Relaxed surfaces of MgAl2O4 (Fd-3m)

Miller indices refer to the conventional cell with roughly a = 8.1 Å. A slab's termination, or an adsorbate's site, needn't be the most stable one. Unless it was free, the lattice is the bulk crystal's, which may come from another functional.

A (100) slab (24 Al, 12 Mg and 48 O atoms), relaxed in r2SCAN with the first 30 atoms held:
84
Lattice="5.7167 0 0 0 11.4333 0 0 0 26.4469" pbc="T T F"
Mg 2.858 4.287 11.202
Mg 2.858 10.004 11.202
O 1.274 1.429 12.103
O 4.443 1.429 12.103
O 1.274 7.146 12.103
O 4.443 7.146 12.103
Al 0 0 12.213
Al 0 2.858 12.213
Al 0 5.717 12.213
Al 0 8.575 12.213
O 1.274 4.287 12.323
O 4.443 4.287 12.323
O 1.274 10.004 12.323
O 4.443 10.004 12.323
Mg 2.858 1.429 13.223
Mg 2.858 7.146 13.223
O 0 3.014 14.124
O 0 5.561 14.124
O 0 8.73 14.124
O 0 11.278 14.124
Al 1.429 4.287 14.234
Al 4.287 4.287 14.234
Al 1.429 10.004 14.234
Al 4.287 10.004 14.234
O 2.858 3.014 14.344
O 2.858 5.561 14.344
O 2.858 8.73 14.344
O 2.858 11.278 14.344
Mg 0 1.429 15.245
Mg 0 7.146 15.245
O 4.052 4.288 8.05
O 1.579 10.004 8.015
O 4.137 10.004 8.015
O 1.664 4.288 8.05
Mg 0 0.015 8.236
O 1.598 1.333 8.242
O 4.118 1.333 8.242
O 1.598 7.242 8.242
O 4.118 7.242 8.242
Mg 0 8.56 8.236
Al 2.858 2.917 8.277
Al 2.858 5.658 8.277
Al 2.858 8.635 8.342
Al 2.858 11.373 8.342
Mg 0 4.287 8.994
O 2.858 2.679 10.111
O 2.858 5.896 10.111
O 0 0.205 10.245
O 2.858 0.167 10.155
Al 1.416 1.451 10.219
Al 4.301 1.451 10.219
Al 1.416 7.124 10.219
Al 4.301 7.124 10.219
O 0 8.37 10.245
O 2.858 8.408 10.155
O 0 2.74 10.287
O 0 5.835 10.287
O 4.082 10.004 16.102
Al 2.855 0.006 16.224
O 1.569 4.287 16.19
O 4.16 4.288 16.18
Al 2.854 8.569 16.224
O 1.557 10.004 16.242
O 1.616 1.402 16.304
O 4.146 1.367 16.325
Al 2.869 2.897 16.307
Al 2.869 5.678 16.307
O 1.616 7.173 16.304
O 4.146 7.208 16.325
Mg 5.498 10.004 17.303
Mg 5.71 4.288 17.506
Al 1.423 1.468 18.14
Al 1.424 7.107 18.14
O 2.953 0.104 18.23
Al 4.332 1.423 18.16
O 2.878 2.581 18.183
O 2.879 5.994 18.183
Al 4.332 7.153 18.16
O 2.953 8.471 18.23
O 5.714 2.542 18.377
O 5.714 6.033 18.377
O 0.247 0.07 18.458
O 0.247 8.505 18.458
Mg 1.834 10.004 18.703

A (100) slab (24 Al, 12 Mg and 48 O atoms), relaxed in r2SCAN:
84
Lattice="8.0846 0 0 0 8.0846 0 0 0 26.4469" pbc="T T F"
Mg 7.784 0.293 7.803
O 1.946 0.212 8.008
O 3.804 1.822 8.035
O 6.255 4.273 8.036
O 7.865 6.131 8.008
O 0.083 2.165 8.199
O 5.912 7.994 8.199
Al 3.927 0.034 8.281
Al 2.027 2.071 8.287
O 1.801 3.936 8.264
Al 8.043 4.15 8.281
Al 6.005 6.05 8.287
O 4.14 6.277 8.264
Mg 5.035 3.041 8.924
Mg 1.192 6.884 9.103
O 7.968 0.107 10.129
O 1.862 2.152 10.127
O 0.088 3.959 10.123
O 5.924 6.215 10.127
O 4.116 7.99 10.122
Al 6.021 0.036 10.168
O 6.144 1.935 10.245
Al 8.042 2.054 10.167
Al 2.042 4.039 10.159
Al 4.036 6.036 10.158
O 3.957 4.123 10.251
O 2.164 5.911 10.338
Mg 3.004 1.035 11.215
Mg 7.036 5.066 11.212
O 6.188 0.113 12.057
O 7.963 1.891 12.057
O 2.146 4.134 12.097
O 3.946 5.931 12.096
Al 6.055 2.029 12.173
Al 4.053 4.031 12.175
Al 2.031 6.044 12.212
Al 0.005 8.069 12.159
O 4.158 2.126 12.301
O 5.956 3.923 12.318
O 0.106 6.17 12.293
O 1.894 7.958 12.283
Mg 0.992 3.028 13.197
Mg 5.066 7.07 13.197
O 5.952 2.127 14.101
O 4.164 3.915 14.111
O 1.9 6.168 14.093
O 0.102 7.966 14.076
Al 4.027 2.001 14.183
Al 6.053 4.026 14.235
Al 0.003 6.072 14.221
Al 2.005 8.074 14.219
O 3.912 0.091 14.297
O 2.112 1.888 14.298
O 7.954 4.156 14.337
O 6.179 5.933 14.338
Mg 7.107 1.024 15.182
Mg 3.054 5.077 15.179
O 2.101 0.08 16.143
O 3.894 1.869 16.057
O 7.999 5.977 16.15
Al 2.022 1.994 16.237
Al 0.037 4.078 16.226
Al 6.1 6.097 16.227
Al 4.016 8.082 16.236
O 0.134 2.173 16.267
O 1.942 3.948 16.272
O 6.174 4.149 16.265
O 4.196 6.194 16.267
O 5.97 8.002 16.272
Mg 4.866 2.842 17.291
Mg 1.022 7.083 17.47
Al 6.1 0.107 18.114
Al 0.053 2.008 18.107
O 1.918 2.234 18.13
Al 2.131 4.077 18.114
Al 4.031 6.114 18.107
O 4.257 7.978 18.13
O 0.146 3.952 18.195
O 5.975 6.207 18.196
O 7.888 0.23 18.358
O 6.278 2.088 18.387
O 4.112 4.254 18.386
O 2.254 5.864 18.359
Mg 6.359 4.335 18.591

A (100) slab (12 Al, 6 Mg and 24 O atoms), relaxed in r2SCAN with the first 14 atoms held:
42
Lattice="5.7167 0 0 0 5.7167 0 0 0 25.5461" pbc="T T F"
Mg 1.429 2.858 11.202
O 4.287 1.274 12.103
O 4.287 4.443 12.103
Al 0 0 12.213
Al 2.858 0 12.213
O 1.429 1.274 12.323
O 1.429 4.443 12.323
Mg 4.287 2.858 13.223
O 0.155 0 14.124
O 2.703 0 14.124
Al 1.429 1.429 14.234
Al 1.429 4.287 14.234
O 0.155 2.858 14.344
O 2.703 2.858 14.344
Mg 4.287 0 7.164
O 1.429 1.637 8.03
O 1.429 4.08 8.03
O 4.287 1.632 8.152
O 4.287 4.084 8.152
Al 0.075 2.858 8.274
Al 2.784 2.858 8.274
Mg 1.429 0 9.089
O 3.038 2.858 10.087
O 5.537 2.858 10.087
O 3.023 0 10.236
O 5.552 0 10.236
Al 4.287 1.416 10.239
Al 4.287 4.301 10.239
Mg 4.287 0 15.276
O 1.429 1.569 16.145
O 1.429 4.147 16.145
O 4.287 1.605 16.279
Al 0.016 2.858 16.296
Al 2.843 2.858 16.296
O 4.287 4.111 16.279
Mg 1.429 0 17.455
Al 4.287 1.345 18.151
O 3.124 2.858 18.174
O 5.451 2.858 18.174
Al 4.287 4.372 18.151
O 3.093 0 18.355
O 5.482 0 18.355

A (311) slab (20 Al, 10 Mg and 40 O atoms), relaxed in r2SCAN with the first 26 atoms held:
70
Lattice="5.7167 0 0 -2.8583 9.48 0 0 0 26.508" pbc="T T F"
O 0.155 8.571 11.015
O 2.703 8.571 11.015
Al 4.287 0.431 11.525
O -0.155 1.77 12.035
O 3.014 1.77 12.035
O 1.429 6.651 12.101
O -1.429 6.557 12.3
Mg 1.429 4.74 12.439
Al 4.287 3.016 12.744
Al 0 7.756 12.744
Al 2.858 7.756 12.744
Mg 1.429 1.293 13.049
O 1.429 8.955 13.188
O -1.429 8.862 13.386
O -0.155 4.262 13.453
O 3.014 4.262 13.453
Al -1.429 5.602 13.963
O 4.287 2.342 14.539
O -0.155 6.941 14.473
O 3.014 6.941 14.473
O 1.429 2.248 14.738
Mg 4.287 0.431 14.877
Al 0 3.447 15.181
Al 2.858 3.447 15.181
Al -1.429 8.187 15.181
Mg 1.429 6.464 15.486
O 2.837 1.543 7.003
O -1.41 5.769 7.283
Mg 4.272 3.869 7.509
O 1.467 5.739 7.473
Al 1.701 2.296 8.024
Al -0.024 6.752 7.967
Al 2.944 6.798 7.983
Mg 3.757 0.352 8.185
O -1.36 8.012 8.263
O 0.218 3.263 8.352
O 1.45 8.008 8.418
O 2.784 3.554 8.695
Al 1.472 4.802 9.101
O 1.503 1.437 9.615
O 0.179 6.042 9.662
O 2.716 6.111 9.689
O 4.295 1.367 9.807
Mg -1.461 8.962 9.974
Al 0 2.528 10.311
Al 2.889 2.608 10.384
Al 1.438 7.335 10.364
O 1.382 3.75 10.706
Mg -1.413 5.583 10.678
O 4.318 3.668 10.911
O 4.264 4.651 15.618
O 1.427 4.547 15.733
O -2.703 9.435 15.782
O -0.187 9.455 15.769
Al 1.479 1.227 16.436
O 0.178 2.58 16.888
O 2.705 2.665 16.954
O -1.47 7.505 16.963
O 1.546 7.345 17.203
Al 1.377 3.915 17.495
Mg -1.612 5.61 17.484
Al 2.802 8.715 17.47
Mg 4.313 2.052 17.879
O 1.372 0.292 18.039
Al -0.068 8.593 17.97
O 4.273 0.193 18.127
O 0.013 4.853 18.18
O 2.459 5.068 18.397
Al 1.07 6.229 18.6
O 0.092 7.437 19.307

A (110) slab (32 Al, 16 Mg and 64 O atoms), relaxed in r2SCAN:
112
Lattice="8.0846 0 0 0 11.4333 0 0 0 25.7533" pbc="T T F"
O 7.558 3.423 7.214
O 0.526 8.01 7.214
O 4.244 4.232 7.396
O 3.84 7.201 7.396
Al 6.027 4.114 7.565
Al 2.058 7.319 7.565
Mg 7.02 1.601 8.429
Mg 0.879 4.152 8.434
Mg 7.206 7.281 8.434
Mg 1.065 9.832 8.429
O 5.786 0.022 8.525
Al 4.042 5.717 8.544
O 2.299 11.411 8.525
O 2.166 2.77 8.645
O 6.045 5.592 8.6
O 2.04 5.841 8.6
O 5.918 8.663 8.645
Al 3.884 3.059 8.835
Al 4.2 8.374 8.835
Al 4.042 0 8.901
O 5.735 2.944 8.916
O 2.35 8.489 8.916
Al 1.944 1.41 9.834
Al 6.141 10.023 9.834
O 3.863 1.477 9.879
O 4.222 9.956 9.879
O 0.081 1.43 10.025
O 4.127 4.433 9.995
O 3.958 7 9.995
O 8.003 10.004 10.025
Al 6.036 4.337 10.193
O 7.943 4.298 10.191
O 0.142 7.135 10.191
Al 2.049 7.097 10.193
Al 0 0 11.332
O 1.897 0.156 11.336
O 6.187 11.277 11.336
Mg 5.098 1.449 11.411
O 1.885 2.702 11.399
Al 0.01 2.874 11.43
Al 8.075 8.559 11.43
O 6.2 8.732 11.399
Mg 2.986 9.985 11.411
Al 0 5.717 11.499
O 6.172 3.043 11.553
Mg 2.994 4.281 11.56
O 6.191 5.578 11.562
O 1.893 5.855 11.562
Mg 5.09 7.152 11.56
O 1.913 8.39 11.553
O 0.1 1.41 12.624
O 7.985 10.024 12.624
Al 2.041 1.425 12.754
O 7.995 4.283 12.773
O 0.089 7.15 12.773
Al 6.043 10.008 12.754
O 3.953 1.434 12.98
Al 6.084 4.291 12.999
Al 2.001 7.142 12.999
O 4.132 10 12.98
O 4.142 4.307 13.13
O 3.943 7.126 13.13
O 2.149 0.139 14.192
Mg 7.037 1.435 14.194
O 2.129 2.674 14.2
O 5.955 8.76 14.2
Mg 1.048 9.998 14.194
O 5.936 11.295 14.192
Al 4.042 0 14.254
Al 4.052 2.842 14.324
Mg 1.056 4.268 14.342
Mg 7.029 7.165 14.342
Al 4.033 8.591 14.324
O 5.927 3.015 14.355
O 5.939 5.56 14.418
Al 4.042 5.717 14.422
O 2.145 5.873 14.418
O 2.157 8.418 14.355
Al 1.994 1.38 15.56
O 3.901 1.419 15.563
O 4.184 10.015 15.563
Al 6.091 10.053 15.56
O 4.123 4.287 15.728
O 3.961 7.146 15.728
O 0.085 1.283 15.758
O 8 10.15 15.758
O 7.905 4.24 15.874
Al 5.986 4.307 15.919
Al 2.098 7.127 15.919
O 0.18 7.194 15.874
O 1.692 2.773 16.837
O 6.392 8.661 16.837
Al 7.927 2.657 16.918
Al 0 5.717 16.852
Al 0.158 8.776 16.918
O 6.209 2.947 17.108
O 1.876 8.487 17.108
Al 0 0 17.21
O 2.003 0.124 17.153
O 1.744 5.695 17.228
O 6.341 5.739 17.228
O 6.082 11.309 17.153
Mg 4.921 1.564 17.319
Mg 2.977 4.116 17.325
Mg 5.107 7.318 17.325
Mg 3.164 9.869 17.319
Al 1.985 1.603 18.189
Al 6.1 9.831 18.189
O 0.202 1.485 18.358
O 7.883 9.949 18.358
O 3.516 2.294 18.539
O 4.569 9.14 18.539

A (100) slab (48 Al, 24 Mg and 96 O atoms), relaxed in r2SCAN:
168
Lattice="8.0846 0 0 0 16.1692 0 0 0 26.4469" pbc="T T F"
O 2.091 0.109 7.97
O 3.843 1.861 8.014
O 6.267 4.286 8.014
O 8.019 6.038 7.97
O 2.091 8.194 7.97
O 3.843 9.946 8.014
O 6.267 12.37 8.014
O 8.019 14.123 7.97
Mg 0.014 0.03 8.189
O 0.187 2.122 8.204
O 1.839 4.025 8.204
Mg 2.012 6.117 8.189
O 4.104 6.29 8.204
O 6.007 7.942 8.205
Mg 0.014 8.115 8.189
O 0.187 10.207 8.204
O 1.839 12.11 8.204
Mg 2.012 14.202 8.189
O 4.104 14.375 8.204
O 6.007 16.026 8.205
Al 4.018 0.085 8.274
Al 2.067 2.036 8.274
Al 8.044 4.111 8.274
Al 6.093 6.062 8.274
Al 4.018 8.17 8.274
Al 2.067 10.121 8.274
Al 8.044 12.196 8.274
Al 6.093 14.147 8.274
Mg 5.055 3.074 8.94
Mg 5.055 11.158 8.94
O 1.914 2.194 10.097
O 0.112 3.954 10.097
O 5.935 6.214 10.097
O 4.175 8.017 10.097
O 1.914 10.278 10.097
O 0.112 12.038 10.097
O 5.935 14.299 10.097
O 4.175 16.102 10.097
Al 6.054 0.073 10.179
O 7.936 0.193 10.2
O 6.141 1.988 10.233
Al 8.056 2.075 10.179
Al 2.054 4.072 10.179
O 3.97 4.159 10.234
O 2.175 5.954 10.2
Al 4.057 6.075 10.179
Al 6.054 8.157 10.179
O 7.936 8.278 10.2
O 6.141 10.073 10.233
Al 8.056 10.16 10.179
Al 2.054 12.157 10.179
O 3.97 12.243 10.234
O 2.175 14.039 10.2
Al 4.057 14.159 10.179
Mg 3.032 1.05 11.184
Mg 7.078 5.097 11.184
Mg 3.032 9.135 11.184
Mg 7.078 13.181 11.184
Al 0.011 0.034 12.122
O 6.176 0.164 12.06
O 7.965 1.953 12.06
O 2.145 4.194 12.061
O 3.935 5.984 12.061
Al 2.015 6.113 12.121
Al 0.011 8.118 12.122
O 6.176 8.248 12.06
O 7.965 10.037 12.06
O 2.145 12.279 12.061
O 3.935 14.068 12.061
Al 2.015 14.198 12.121
Al 6.05 2.079 12.166
Al 4.06 4.068 12.166
Al 6.05 10.163 12.166
Al 4.06 12.153 12.166
O 4.152 2.171 12.296
O 5.958 3.976 12.296
O 0.118 6.221 12.259
O 1.908 8.011 12.259
O 4.152 10.255 12.296
O 5.958 12.061 12.296
O 0.118 14.305 12.259
O 1.908 16.095 12.259
Mg 1.013 3.074 13.172
Mg 5.055 7.116 13.172
Mg 1.013 11.158 13.172
Mg 5.055 15.2 13.172
O 1.916 6.213 14.049
O 0.11 8.019 14.049
O 1.916 14.298 14.049
O 0.11 16.103 14.049
O 5.95 2.179 14.085
O 4.16 3.969 14.085
O 5.95 10.263 14.085
O 4.16 12.053 14.085
Al 2.008 0.026 14.179
Al 4.053 2.071 14.223
Al 6.058 4.076 14.223
Al 0.018 6.121 14.179
Al 2.008 8.111 14.179
Al 4.053 10.156 14.223
Al 6.058 12.161 14.223
Al 0.018 14.206 14.179
O 3.923 0.152 14.284
O 2.134 1.941 14.284
O 7.977 4.206 14.284
O 6.188 5.995 14.284
O 3.923 8.237 14.284
O 2.134 10.026 14.284
O 7.977 12.29 14.284
O 6.188 14.08 14.284
Mg 7.074 1.055 15.161
Mg 3.036 5.093 15.161
Mg 7.074 9.139 15.161
Mg 3.036 13.177 15.161
O 2.098 0.117 16.111
O 3.893 1.912 16.144
O 6.217 4.235 16.145
O 8.012 6.031 16.111
O 2.098 8.201 16.111
O 3.893 9.996 16.144
O 6.217 12.32 16.145
O 8.012 14.115 16.111
Al 4.014 0.03 16.165
Al 2.011 2.032 16.165
O 0.133 2.172 16.247
O 1.893 3.975 16.247
Al 0.015 4.115 16.165
Al 6.097 6.118 16.165
O 4.154 6.236 16.247
O 5.956 7.996 16.247
Al 4.014 8.114 16.165
Al 2.011 10.117 16.165
O 0.133 10.257 16.247
O 1.893 12.059 16.247
Al 0.015 12.199 16.165
Al 6.097 14.202 16.165
O 4.154 14.321 16.247
O 5.956 16.081 16.247
Mg 1.013 7.116 17.405
Mg 1.013 15.2 17.405
Al 6.109 0.069 18.071
Al 8.06 2.02 18.071
O 1.965 2.248 18.14
O 0.062 3.899 18.14
Al 2.05 4.127 18.071
Al 4.002 6.078 18.071
O 5.881 6.164 18.14
O 4.23 8.068 18.14
Al 6.109 8.153 18.071
Al 8.06 10.104 18.071
O 1.965 10.332 18.14
O 0.062 11.984 18.14
Al 2.05 12.212 18.071
Al 4.002 14.163 18.071
O 5.881 14.249 18.14
O 4.23 16.152 18.14
Mg 4.056 2.075 18.156
Mg 6.054 4.073 18.156
Mg 4.056 10.159 18.156
Mg 6.054 12.157 18.156
O 7.885 0.244 18.33
O 2.225 5.904 18.33
O 7.885 8.328 18.33
O 2.225 13.988 18.33
O 6.133 1.996 18.375
O 3.977 4.152 18.375
O 6.133 10.08 18.375
O 3.977 12.236 18.375
